Relaxed surfaces of Bi3TeBO9 (P63)

Miller indices refer to the conventional cell with roughly a = 8.7 Å, c = 5.9 Å. A slab's termination, or an adsorbate's site, needn't be the most stable one. Unless it was free, the lattice is the bulk crystal's, which may come from another functional.

A (11-20) slab (6 B, 18 Bi, 54 O and 6 Te atoms), relaxed in r2SCAN:
84
Lattice="5.87 0 0 0 15.2402 0 0 0 26.7425" pbc="T T F"
O 1.784 3.326 7.46
Bi 0.067 9.772 7.47
Bi 0.015 0.396 7.576
O 5.273 7.003 7.682
O 0.882 13.597 7.669
O 4.091 1.797 7.776
O 4.582 11.66 7.824
O 1.88 8.603 8.008
Bi 0.332 4.893 8.315
O 1.977 6.302 8.846
Te 2.816 2.619 8.871
B 4.982 7.485 8.889
O 0.948 11.093 8.917
Te 5.68 12.705 8.949
O 4.689 14.436 8.91
O 1.522 1.042 9.05
B 1.924 7.691 9.003
O 4.891 8.874 9.105
O 4.012 4.113 9.24
O 1.543 3.741 10.027
O 4.963 6.689 10.037
Bi 2.971 10.287 10.013
O 2.029 8.132 10.32
O 0.918 13.328 10.423
O 3.527 1.764 10.461
O 4.533 12.137 10.454
Bi 2.826 14.898 10.52
Bi 3.061 5.44 10.737
Bi 5.733 2.298 11.608
Bi 0.138 7.993 11.808
O 3.987 9.59 11.938
O 1.682 10.759 11.865
O 4.573 4.178 12.133
O 0.967 5.972 12.108
O 4.639 14.577 12.138
O 1.655 0.664 12.217
Bi 5.779 12.569 12.249
O 0.886 3.453 13.192
O 4.659 6.703 13.243
B 4.622 0.013 13.336
O 4.695 1.389 13.346
Te 2.807 10.16 13.325
Te 5.742 5.08 13.418
O 1.76 13.851 13.396
B 1.687 15.227 13.407
O 1.724 8.537 13.499
O 3.821 11.788 13.55
Bi 2.844 2.671 14.494
O 4.59 14.576 14.526
O 1.704 0.664 14.605
O 3.902 9.268 14.634
O 1.638 11.062 14.61
O 1.052 5.651 14.804
O 4.617 4.482 14.878
Bi 3.073 7.247 14.934
Bi 2.798 12.942 15.134
Bi 0.126 9.8 16.006
Bi 5.761 0.342 16.223
O 3.853 1.912 16.319
O 1.598 3.103 16.289
O 0.592 13.476 16.281
O 4.964 7.108 16.423
Bi 0.036 4.953 16.73
O 2.028 8.551 16.706
O 4.478 11.5 16.715
O 1.077 11.127 17.503
O 1.956 6.366 17.637
B 4.859 7.549 17.74
O 4.457 14.198 17.693
O 1.754 0.805 17.832
Te 2.745 2.536 17.794
O 3.883 4.147 17.825
B 2.047 7.755 17.853
O 4.912 8.938 17.896
Te 5.751 12.621 17.872
Bi 3.267 10.348 18.428
O 4.815 6.637 18.735
O 1.647 3.581 18.919
O 1.156 13.443 18.966
O 3.817 1.643 19.074
O 2.338 8.237 19.061
Bi 2.95 14.844 19.166
Bi 3.002 5.468 19.272
O 4.719 11.915 19.283

A (12-30) slab (8 B, 24 Bi, 72 O and 8 Te atoms), relaxed in r2SCAN:
112
Lattice="5.87 0 0 0 23.2798 0 0 0 27.8978" pbc="T T F"
O 5.349 20.425 7.163
O 1.997 21.919 7.647
Bi 0.147 18.312 7.714
O 5.195 23.093 7.875
Te 0.285 21.553 8.424
O 5.274 15.662 8.504
O 1.96 17.286 8.477
Bi 3.297 23.093 8.976
O 1.698 12.063 9.053
O 0.865 19.79 9.146
O 4.846 17.798 9.46
O 4.017 10.668 9.615
Bi 0.263 13.766 9.591
B 4.961 16.407 9.567
B 1.952 16.604 9.644
Bi 5.833 9.315 9.694
O 1.95 15.226 9.808
O 4.507 21.467 9.792
O 1.135 22.354 9.991
O 0.755 7.301 10.135
Bi 2.918 19.293 10.183
Bi 5.741 3.641 10.467
O 4.426 5.53 10.618
Te 2.751 11.66 10.567
O 3.951 13.193 10.623
O 2.055 17.332 10.834
O 4.935 15.888 10.866
O 1.469 10.163 11.055
O 1.472 2.267 11.187
O 4.713 0.698 11.264
O 4.62 8.413 11.266
O 1.509 12.974 11.514
Te 5.566 6.694 11.58
O 0.774 5.04 11.773
Bi 3.019 14.77 11.845
Bi 5.847 22.158 11.801
O 1.681 20.147 11.862
O 4.565 2.937 12.086
O 4.001 19.08 12.188
B 4.576 1.563 12.308
O 3.496 11.126 12.278
Bi 0.07 17.506 12.342
B 1.58 1.723 12.417
O 1.625 0.337 12.639
Bi 2.816 9.103 12.776
O 0.875 7.482 12.897
Bi 2.78 4.534 13.038
O 0.935 15.565 13.008
O 4.432 6.406 13.16
O 3.773 21.588 13.243
Bi 5.702 11.847 13.381
Te 2.795 19.94 13.414
O 4.525 13.829 13.462
O 4.542 1.154 13.618
O 1.694 2.509 13.557
O 1.72 18.365 13.919
O 4.655 16.554 13.979
O 4.629 9.131 14.34
O 1.607 10.485 14.28
O 1.59 21.091 14.435
Te 5.73 14.98 14.484
Bi 2.767 23.073 14.517
O 1.497 5.234 14.738
O 0.838 13.332 14.654
Bi 5.715 7.106 14.86
O 3.87 19.354 14.89
O 3.81 4.158 15
Bi 5.751 2.537 15.121
O 4.56 11.303 15.259
B 4.515 9.917 15.481
O 0.561 0.514 15.62
B 1.641 10.077 15.589
Bi 3.005 17.414 15.556
O 1.066 15.84 15.71
O 1.63 8.703 15.811
O 4.616 14.773 16.036
O 3.709 6.6 16.125
Bi 2.912 12.762 16.097
Bi 0.084 20.15 16.052
Te 2.631 4.946 16.318
O 4.444 21.946 16.384
O 1.685 3.227 16.632
O 1.778 10.942 16.634
O 4.407 9.373 16.711
O 4.404 1.477 16.843
O 2 19.032 17.032
O 4.99 17.588 17.064
O 1.491 6.11 17.28
O 1.016 21.727 17.275
Te 5.686 23.259 17.331
Bi 2.806 7.999 17.431
Bi 5.853 15.627 17.715
O 3.69 4.339 17.762
O 4.07 12.565 17.906
O 1.572 13.453 18.105
O 4.885 19.693 18.09
Bi 2.898 2.325 18.204
O 1.082 0.972 18.283
B 4.887 18.316 18.254
B 2.026 18.512 18.331
Bi 3.198 21.154 18.306
O 1.911 17.122 18.438
O 3.8 15.13 18.752
O 4.633 22.857 18.844
Bi 0.362 11.826 18.922
O 4.895 17.633 19.421
O 2.339 19.257 19.394
Te 3.22 13.367 19.474
O 2.26 11.826 20.023
Bi 3.082 16.607 20.184
O 4.932 13.001 20.251
O 2.414 14.495 20.734

A (11-20) slab (10 B, 30 Bi, 90 O and 10 Te atoms), relaxed in r2SCAN with the first 52 atoms held:
140
Lattice="5.87 0 0 0 15.2402 0 0 0 35.5415" pbc="T T F"
O 4.835 1.371 13.467
O 3.898 11.732 13.514
O 1.687 8.572 13.561
Bi 2.956 2.642 14.464
O 4.835 14.472 14.511
O 1.9 0.603 14.606
O 3.898 9.251 14.661
O 1.687 11.119 14.651
O 4.622 4.451 14.841
O 0.963 5.743 14.804
Bi 2.956 7.245 14.936
Bi 2.956 12.973 15.113
Bi 0.021 9.887 16.029
Bi 0.021 0.375 16.206
O 3.898 1.878 16.338
O 1.687 3.17 16.301
O 4.835 7.017 16.536
O 4.622 11.742 16.491
O 0.963 13.61 16.481
O 1.9 8.388 16.631
Bi 0.021 4.978 16.678
O 0.963 11.128 17.628
O 4.622 14.288 17.581
O 1.9 6.249 17.675
Te 2.794 2.54 17.771
B 1.869 7.62 17.771
B 4.804 7.62 17.771
Te 5.729 12.7 17.771
O 3.898 4.112 17.913
O 4.835 8.991 17.866
O 1.687 0.952 17.961
O 4.835 6.852 18.91
Bi 2.956 10.262 18.863
O 1.9 8.223 19.006
O 3.898 1.631 19.061
O 1.687 3.498 19.051
O 4.622 12.071 19.241
O 0.963 13.363 19.203
Bi 2.956 14.865 19.336
Bi 2.956 5.353 19.513
Bi 0.021 2.267 20.428
Bi 0.021 7.995 20.605
O 3.898 9.498 20.738
O 1.687 10.79 20.7
O 4.622 4.122 20.89
O 0.963 5.989 20.88
O 4.835 14.638 20.935
O 1.9 0.768 21.031
Bi 0.021 12.598 21.078
O 0.963 3.508 22.028
O 4.622 6.668 21.98
O 1.9 13.869 22.075
O 1.798 3.288 7.475
Bi 0.067 9.762 7.465
Bi 0.065 0.38 7.595
O 5.253 6.941 7.709
O 0.894 13.569 7.661
O 4.135 1.795 7.765
O 4.596 11.651 7.847
O 1.857 8.556 7.975
Bi 0.337 4.856 8.321
Te 2.858 2.595 8.873
O 1.964 6.281 8.877
B 4.972 7.463 8.901
O 0.969 11.059 8.913
O 4.736 14.428 8.941
B 1.908 7.678 8.998
Te 5.716 12.681 8.965
O 1.585 1.008 9.067
O 4.879 8.855 9.086
O 4.016 4.12 9.226
Bi 2.976 10.269 10.042
O 1.566 3.691 10.052
O 4.948 6.703 10.073
O 2.011 8.148 10.302
O 3.615 1.748 10.446
O 0.993 13.299 10.41
O 4.597 12.122 10.485
Bi 2.917 14.885 10.543
Bi 3.058 5.424 10.747
Bi 5.829 2.27 11.636
Bi 0.088 7.996 11.811
O 1.684 10.766 11.892
O 3.937 9.512 11.958
O 4.604 4.132 12.114
O 0.989 5.988 12.108
O 4.754 14.637 12.133
O 1.762 0.73 12.228
Bi 0.011 12.58 12.261
O 0.946 3.492 13.208
O 4.629 6.669 13.171
O 1.907 13.86 13.291
Te 5.735 5.085 13.377
Te 2.806 10.164 13.362
B 1.826 15.226 13.379
B 4.776 15.233 13.369
B 1.841 0.007 22.173
B 4.761 0.015 22.162
Te 5.741 5.077 22.179
Te 2.8 10.155 22.164
O 4.842 1.38 22.25
O 3.881 11.748 22.334
O 1.694 8.571 22.37
Bi 2.946 2.661 23.28
O 4.697 14.51 23.313
O 1.819 0.603 23.408
O 3.924 9.252 23.433
O 1.669 11.109 23.428
O 4.619 4.475 23.649
O 1.002 5.728 23.584
Bi 3.023 7.244 23.731
Bi 2.894 12.971 23.906
Bi 0.123 9.816 24.795
Bi 5.852 0.356 24.998
O 3.928 1.941 25.132
O 1.662 3.118 25.056
O 0.68 13.492 25.096
O 4.946 7.092 25.24
Bi 0.041 4.972 25.499
O 2.013 8.538 25.468
O 4.501 11.549 25.49
O 1.081 11.12 26.315
O 1.944 6.385 26.456
B 4.843 7.563 26.543
O 4.52 14.232 26.475
O 1.801 0.812 26.6
Te 2.781 2.559 26.577
O 3.904 4.182 26.628
B 2.037 7.778 26.641
O 4.899 8.96 26.665
Te 5.793 12.646 26.668
Bi 3.272 10.384 27.22
O 4.792 6.684 27.567
O 1.661 3.589 27.695
O 2.318 8.299 27.833
O 1.2 13.445 27.776
O 3.829 1.671 27.881
Bi 3 14.861 27.946
Bi 3.002 5.478 28.076
O 4.733 11.952 28.066
